Relaxed structures: Hg0.6875Zn0.3125Se0.125Te0.875/Zn0.125Cd0.125Mg0.75S0.125Te0.875 on CdTe(001)

Each layer is strained to the substrate's lattice, and an alloy is one quasirandom cell.

Bulk Hg0.6875Zn0.3125Se0.125Te0.875, strained in its (001) plane (11 Hg, 2 Se, 14 Te and 5 Zn atoms), relaxed in r2SCAN+rVV10:
32
Lattice="9.232 0 0 0 9.232 0 0 0 12.1799" pbc="T T T"
Hg 4.596 9.183 0.639
Hg 0.037 0.044 0.705
Hg 4.595 4.631 0.699
Hg 0.043 4.561 0.784
Te 6.913 4.655 2.318
Te 6.907 9.215 2.251
Te 2.342 0.09 2.366
Te 2.337 4.516 2.42
Hg 6.849 2.295 3.841
Zn 2.345 2.288 3.901
Hg 6.879 6.971 3.914
Hg 2.352 6.934 3.962
Te 0.072 2.189 5.33
Te 4.529 2.312 5.46
Te 9.203 7.011 5.5
Te 4.656 6.892 5.617
Zn 4.64 0.032 6.868
Zn 9.211 0.03 6.88
Hg 9.11 4.541 6.898
Zn 4.755 4.539 6.978
Te 2.317 0.004 8.203
Te 2.425 4.631 8.25
Te 6.915 0.121 8.288
Se 6.8 4.52 8.38
Zn 6.885 2.411 9.7
Hg 2.302 2.314 9.815
Hg 2.404 6.945 9.827
Hg 6.842 6.928 9.861
Te 9.091 2.338 11.228
Te 4.73 2.313 11.26
Te 0.02 6.895 11.356
Se 4.607 6.899 11.38

A superlattice of the two layers (3 Cd, 18 Hg, 17 Mg, 2 S, 2 Se, 44 Te and 10 Zn atoms), relaxed in r2SCAN:
96
Lattice="9.232 0 0 0 9.232 0 0 0 36.3028" pbc="T T T"
Hg 4.554 4.614 0.708
Hg 4.54 9.229 0.653
Hg 0.126 0.036 0.784
Hg 0.099 4.581 0.826
Te 6.909 0.016 2.198
Te 6.912 4.622 2.275
Te 2.377 0.071 2.473
Te 2.357 4.52 2.494
Hg 6.866 2.288 3.849
Hg 6.872 6.976 3.83
Zn 2.352 2.29 3.951
Hg 2.37 6.913 4.05
Te 0.071 2.19 5.352
Te 4.55 2.309 5.47
Te 9.171 7.014 5.486
Te 4.705 6.889 5.622
Zn 4.646 0.028 6.87
Zn 9.205 0.023 6.885
Hg 9.095 4.556 6.897
Zn 4.76 4.538 6.972
Te 2.427 4.628 8.232
Te 2.322 9.227 8.193
Te 6.911 0.121 8.286
Se 6.792 4.514 8.376
Zn 6.876 2.409 9.689
Hg 2.326 2.311 9.801
Hg 2.417 6.937 9.816
Hg 6.826 6.924 9.833
Te 9.086 2.336 11.176
Te 4.743 2.308 11.266
Te 0.006 6.885 11.301
Se 4.612 6.895 11.375
Hg 9.211 0.035 12.807
Hg 4.631 9.171 12.826
Hg 0.002 4.555 12.901
Hg 4.612 4.631 12.882
Te 2.295 0.115 14.432
Te 2.296 4.51 14.519
Te 6.925 4.672 14.503
Te 6.926 9.186 14.454
Zn 2.275 2.279 15.995
Hg 6.918 2.295 16
Hg 2.26 6.965 15.966
Hg 6.979 6.957 16.171
Te 0.099 2.231 17.547
Te 4.478 2.303 17.478
Te 4.565 6.925 17.633
Te 0.062 7.007 17.749
Mg 4.572 0.048 19.071
Zn 0.05 0.067 19.104
Mg 0.019 4.56 19.122
Mg 4.585 4.562 19.077
Te 6.991 9.23 20.48
Te 2.243 0.082 20.621
Te 6.901 4.637 20.605
Te 2.319 4.527 20.673
Zn 2.299 2.288 22.103
Mg 2.334 6.928 22.104
Mg 6.886 6.983 22.136
Cd 6.899 2.26 22.161
Te 0.117 2.316 23.595
Te 4.47 2.266 23.641
Te 0.016 6.914 23.606
Te 4.586 6.969 23.737
Mg 0.025 4.616 25.136
Cd 0.145 0 25.192
Mg 4.579 4.575 25.199
Mg 4.391 0.048 25.325
Te 6.914 0.044 26.597
S 2.3 0.036 26.666
Te 2.261 4.573 26.742
Te 6.961 4.551 26.676
Mg 2.281 7.138 27.918
Mg 2.117 2.075 28.08
Mg 6.961 6.953 28.088
Mg 7.135 2.242 28.247
Te 4.586 2.263 29.421
S 0.053 2.181 29.501
Te 4.566 6.968 29.488
Te 0.066 7.049 29.564
Mg 0.077 4.398 30.719
Zn 0.03 0.192 30.864
Mg 4.576 4.584 30.918
Mg 4.615 0.035 31.026
Te 7.001 4.638 32.281
Te 7.065 0.014 32.354
Te 2.193 0.123 32.425
Te 2.257 4.522 32.429
Zn 2.278 2.323 33.907
Cd 6.957 2.351 33.931
Mg 2.24 6.935 33.857
Mg 7.019 6.917 33.903
Te 4.5 2.32 35.346
Te 4.604 6.914 35.327
Te 0.124 2.326 35.438
Te 0.042 6.912 35.513
